Relaxed crystal structures

PrHSe (P63/mmc), relaxed in r2SCAN:
{"group": "P6_3/mmc", "cell": {"a": 4.049, "c": 8.053}, "sites": [["Pr", "2c", "1/3", "2/3", 0.25], ["H", "2d", "1/3", "2/3", 0.75], ["Se", "2a", 0, 0, 0]]}

Pr(SeH)Se (P63/m), relaxed in r2SCAN:
{"group": "P6_3/m", "cell": {"a": 12.221, "c": 4.161}, "sites": [["Pr", "6h", 0.1522, 0.7066, 0.25], ["Se", "6h", 0.5173, 0.3767, 0.25], ["Se", "6h", 0.2495, -0.0035, 0.25], ["H", "6h", 0.1573, 1.04, 0.25]]}

PrTh5H3Se10 (P21/m), relaxed in r2SCAN:
{"group": "P2_1/m", "cell": {"a": 15.57, "b": 4.207, "c": 15.605, "beta": 120.21}, "sites": [["Pr", "2e", 0.3875, 0.25, 0.5475], ["Th", "2e", 0.4535, 0.25, 0.8393], ["Th", "2e", 0.1603, 0.25, 0.6131], ["Th", "2e", 0.6782, 0.25, 0.7697], ["Th", "2e", 0.2239, 0.25, 0.9049], ["Th", "2e", 0.0995, 0.25, 0.3206], ["H", "2e", 0.4996, 0.25, 0.722], ["H", "2e", 0.2828, 0.25, 0.7806], ["H", "2e", 0.2153, 0.25, 0.5023], ["Se", "2e", 0.3319, 0.75, 0.6693], ["Se", "2e", 0.5488, 0.75, 0.612], ["Se", "2e", 0.3908, 0.75, 0.936], ["Se", "2e", 0.0635, 0.75, 0.4548], ["Se", "2e", 0.2642, 0.75, 0.3945], ["Se", "2e", 0.6018, 0.75, 0.8709], ["Se", "2e", 0.1289, 0.75, 0.7311], ["Se", "2e", 0.8199, 0.75, 0.8172], ["Se", "2e", 0.1882, 0.75, 0.0047], ["Se", "2e", 0.9949, 0.75, 0.1823]]}

Pr4Th6H6Se15 (P63/m), relaxed in r2SCAN:
{"group": "P6_3/m", "cell": {"a": 19.534, "c": 4.175}, "sites": [["Pr", "2c", "1/3", "2/3", 0.25], ["Pr", "6h", 0.2905, 0.4405, 0.25], ["Th", "6h", 0.517, 0.6227, 0.25], ["Th", "6h", 0.747, 0.8132, 0.25], ["H", "6h", 0.3829, 0.5808, 0.25], ["H", "6h", 0.601, 0.7561, 0.25], ["Se", "6h", 0.4679, 0.7108, 0.75], ["Se", "6h", 0.4248, 0.4984, 0.75], ["Se", "6h", 0.6424, 0.6763, 0.75], ["Se", "6h", 0.202, 0.3177, 0.75], ["Se", "6h", 0.8587, 0.849, 0.75]]}

Pr7Hf3H3Se15 (P63/m), relaxed in r2SCAN:
{"group": "P6_3/m", "cell": {"a": 19.327, "c": 3.945}, "sites": [["Pr", "2c", "1/3", "2/3", 0.25], ["Pr", "6h", 0.2922, 0.4353, 0.25], ["Pr", "6h", 0.5161, 0.6213, 0.25], ["Hf", "6h", 0.7625, 0.8163, 0.25], ["H", "6h", 0.3792, 0.5773, 0.25], ["Se", "6h", 0.474, 0.7162, 0.75], ["Se", "6h", 0.4216, 0.4921, 0.75], ["Se", "6h", 0.6581, 0.6956, 0.75], ["Se", "6h", 0.185, 0.3017, 0.75], ["Se", "6h", 0.8675, 0.8537, 0.75]]}

Pr10H3(SeH)3Se12 (P63/m), relaxed in r2SCAN:
{"group": "P6_3/m", "cell": {"a": 20.066, "c": 4.089}, "sites": [["Pr", "2c", "1/3", "2/3", 0.25], ["Pr", "6h", 0.2985, 0.4442, 0.25], ["Pr", "6h", 0.5087, 0.6162, 0.25], ["Pr", "6h", 0.7391, 0.7982, 0.25], ["H", "6h", 0.3781, 0.5785, 0.25], ["H", "6h", 0.9116, 0.9222, 0.75], ["Se", "6h", 0.4696, 0.7133, 0.75], ["Se", "6h", 0.4234, 0.4944, 0.75], ["Se", "6h", 0.6416, 0.6767, 0.75], ["Se", "6h", 0.1961, 0.3225, 0.75], ["Se", "6h", 0.8631, 0.8382, 0.75]]}

Pr4Th6H6Se15 (P-6), relaxed in r2SCAN:
{"group": "P-6", "cell": {"a": 19.538, "c": 4.174}, "sites": [["Pr", "1c", "1/3", "2/3", 0], ["Pr", "3j", 0.2911, 0.4405, 0], ["Th", "3j", 0.516, 0.6221, 0], ["Th", "3j", 0.7468, 0.8135, 0], ["H", "3j", 0.3826, 0.5808, 0], ["H", "3j", 0.6011, 0.7556, 0], ["Se", "3k", 0.4682, 0.711, 0.5], ["Se", "3k", 0.4253, 0.4993, 0.5], ["Se", "3k", 0.6432, 0.6763, 0.5], ["Se", "3k", 0.2003, 0.3178, 0.5], ["Se", "3k", 0.8579, 0.8458, 0.5], ["Pr", "1f", "2/3", "1/3", 0.5], ["Th", "3k", 0.7069, 0.5591, 0.5], ["Pr", "3k", 0.4815, 0.3744, 0.5], ["Th", "3k", 0.2534, 0.191, 0.5], ["H", "3k", 0.622, 0.4232, 0.5], ["H", "3k", 0.3973, 0.2369, 0.5], ["Se", "3j", 0.5312, 0.2845, 0], ["Se", "3j", 0.5786, 0.5044, 0], ["Se", "3j", 0.3541, 0.3218, 0], ["Se", "3j", 0.7961, 0.6792, 0], ["Se", "3j", 0.1401, 0.1502, 0]]}
